Relaxed crystal structures

Ni2CuZn4 (I4/mmm), relaxed in r2SCAN:
{"group": "I4/mmm", "cell": {"a": 2.696, "c": 23.523}, "sites": [["Cu", "2a", 0, 0, 0], ["Zn", "4e", 0, 0, 0.4268], ["Ni", "4e", 0, 0, 0.1411], ["Zn", "4e", 0, 0, 0.2914]]}

CoNi2Ge4 (C2/m), relaxed in r2SCAN:
{"group": "C2/m", "cell": {"a": 11.361, "b": 3.631, "c": 4.844, "beta": 100.96}, "sites": [["Co", "2a", 0, 0, 0], ["Ni", "4i", 0.2034, 0, 0.3321], ["Ge", "4i", 0.4408, 0, 0.6926], ["Ge", "4i", 0.1761, 0, 0.8202]]}

CoNi2Ga4 (I4/mmm), relaxed in r2SCAN:
{"group": "I4/mmm", "cell": {"a": 5.611, "c": 5.864}, "sites": [["Co", "2b", 0, 0, 0.5], ["Ni", "4c", 0, 0.5, 0], ["Ga", "8f", 0.25, 0.25, 0.25]]}

Ni2FeTe4 (C2/m), relaxed in r2SCAN:
{"group": "I2/m", "cell": {"a": 6.789, "b": 3.919, "c": 11.306, "beta": 90.21}, "sites": [["Fe", "2a", 0, 0, 0], ["Ni", "4i", 0.9869, 0, 0.2541], ["Te", "4i", 0.3323, 0, 0.3665], ["Te", "4i", 0.3345, 0, 0.8729]]}

CoNi2Cu4 (R-3m), relaxed in r2SCAN:
{"group": "R-3m", "cell": {"a": 2.494, "c": 43.076}, "sites": [["Co", "3a", 0, 0, 0], ["Ni", "6c", 0, 0, 0.2871], ["Cu", "6c", 0, 0, 0.1425], ["Cu", "6c", 0, 0, 0.4275]]}

LiNi2Si4 (R-3m), relaxed in r2SCAN:
{"group": "R-3m", "cell": {"a": 3.803, "c": 24.239}, "sites": [["Li", "3a", 0, 0, 0], ["Ni", "6c", 0, 0, 0.2286], ["Si", "6c", 0, 0, 0.1332], ["Si", "6c", 0, 0, 0.408]]}

HeNi2Si4 (R-3m), no spin, relaxed in r2SCAN:
{"group": "R-3m", "cell": {"a": 3.869, "c": 18.986}, "sites": [["He", "3a", 0, 0, 0], ["Ni", "6c", 0, 0, 0.2491], ["Si", "6c", 0, 0, 0.1268], ["Si", "6c", 0, 0, 0.3772]]}

CoNi2Cu4 (R-3m), relaxed in r2SCAN:
{"group": "R-3m", "cell": {"a": 2.493, "c": 86.213}, "sites": [["Co", "6c", 0, 0, 0.035], ["Cu", "6c", 0, 0, 0.1063], ["Cu", "6c", 0, 0, 0.1787], ["Cu", "6c", 0, 0, 0.2512], ["Ni", "6c", 0, 0, 0.3216], ["Ni", "6c", 0, 0, 0.3915], ["Cu", "6c", 0, 0, 0.4638]]}

CoNi2Cu4 (I4/mmm), relaxed in r2SCAN:
{"group": "I4/mmm", "cell": {"a": 2.504, "c": 24.693}, "sites": [["Co", "2a", 0, 0, 0], ["Ni", "4e", 0, 0, 0.4321], ["Cu", "4e", 0, 0, 0.1401], ["Cu", "4e", 0, 0, 0.2867]]}
